Relaxed crystal structures

GaZr4N3 (P63/mmc), relaxed in r2SCAN:
{"group": "P6_3/mmc", "cell": {"a": 3.249, "c": 24.63}, "sites": [["Ga", "2c", "1/3", "2/3", 0.25], ["Zr", "4e", 0, 0, 0.159], ["Zr", "4f", "1/3", "2/3", 0.0553], ["N", "2a", 0, 0, 0], ["N", "4f", "1/3", "2/3", 0.6069]]}

Ga8Zr32BN24 (P-6m2), no spin, relaxed in r2SCAN:
{"group": "P-6m2", "cell": {"a": 6.507, "c": 24.759}, "sites": [["B", "1a", 0, 0, 0], ["Ga", "1e", "2/3", "1/3", 0], ["Ga", "3j", 0.1868, 0.8132, 0], ["Zr", "2g", 0, 0, 0.0914], ["Zr", "6n", 0.5006, 0.4994, 0.0941], ["N", "2h", "1/3", "2/3", 0.1457], ["N", "6n", 0.8329, 0.1671, 0.1458], ["Zr", "2i", "2/3", "1/3", 0.1966], ["Zr", "6n", 0.1668, 0.8332, 0.1964], ["N", "2g", 0, 0, 0.2518], ["N", "6n", 0.4995, 0.5005, 0.2518], ["Zr", "2h", "1/3", "2/3", 0.3068], ["Zr", "6n", 0.8332, 0.1668, 0.3065], ["N", "2i", "2/3", "1/3", 0.3579], ["N", "6n", 0.1663, 0.8337, 0.3578], ["Zr", "2g", 0, 0, 0.4099], ["Zr", "6n", 0.5, 0.5, 0.4097], ["Ga", "1d", "1/3", "2/3", 0.5], ["Ga", "3k", 0.8324, 0.1676, 0.5]]}

Ga8Zr32BN24 (P-6m2), no spin, relaxed in r2SCAN:
{"group": "P-6m2", "cell": {"a": 6.506, "c": 24.503}, "sites": [["B", "1c", "1/3", "2/3", 0], ["Ga", "1e", "2/3", "1/3", 0], ["Ga", "3j", 0.1407, 0.8593, 0], ["Zr", "2g", 0, 0, 0.0953], ["Zr", "6n", 0.4966, 0.5034, 0.0862], ["N", "2h", "1/3", "2/3", 0.143], ["N", "6n", 0.8275, 0.1725, 0.1412], ["Zr", "2i", "2/3", "1/3", 0.193], ["Zr", "6n", 0.1655, 0.8345, 0.1935], ["N", "2g", 0, 0, 0.2497], ["N", "6n", 0.5001, 0.4999, 0.2492], ["Zr", "2h", "1/3", "2/3", 0.3038], ["Zr", "6n", 0.8338, 0.1662, 0.3046], ["N", "2i", "2/3", "1/3", 0.3561], ["N", "6n", 0.1668, 0.8332, 0.3565], ["Zr", "2g", 0, 0, 0.4091], ["Zr", "6n", 0.4999, 0.5001, 0.4088], ["Ga", "1d", "1/3", "2/3", 0.5], ["Ga", "3k", 0.8319, 0.1681, 0.5]]}

Ga4Al4Zr32CN24 (P-6m2), no spin, relaxed in r2SCAN:
{"group": "P-6m2", "cell": {"a": 6.509, "c": 24.821}, "sites": [["C", "1a", 0, 0, 0], ["Ga", "1e", "2/3", "1/3", 0], ["Ga", "3j", 0.1794, 0.8206, 0], ["Zr", "2g", 0, 0, 0.0864], ["Zr", "6n", 0.5001, 0.4999, 0.0923], ["N", "2h", "1/3", "2/3", 0.1431], ["N", "6n", 0.8338, 0.1662, 0.1431], ["Zr", "2i", "2/3", "1/3", 0.1939], ["Zr", "6n", 0.1667, 0.8333, 0.1936], ["N", "2g", 0, 0, 0.2492], ["N", "6n", 0.4994, 0.5006, 0.2492], ["Zr", "2h", "1/3", "2/3", 0.3038], ["Zr", "6n", 0.8331, 0.1669, 0.3034], ["N", "2i", "2/3", "1/3", 0.3545], ["N", "6n", 0.1665, 0.8335, 0.3545], ["Zr", "2g", 0, 0, 0.4069], ["Zr", "6n", 0.5001, 0.4999, 0.4069], ["Al", "1d", "1/3", "2/3", 0.5], ["Al", "3k", 0.833, 0.167, 0.5]]}
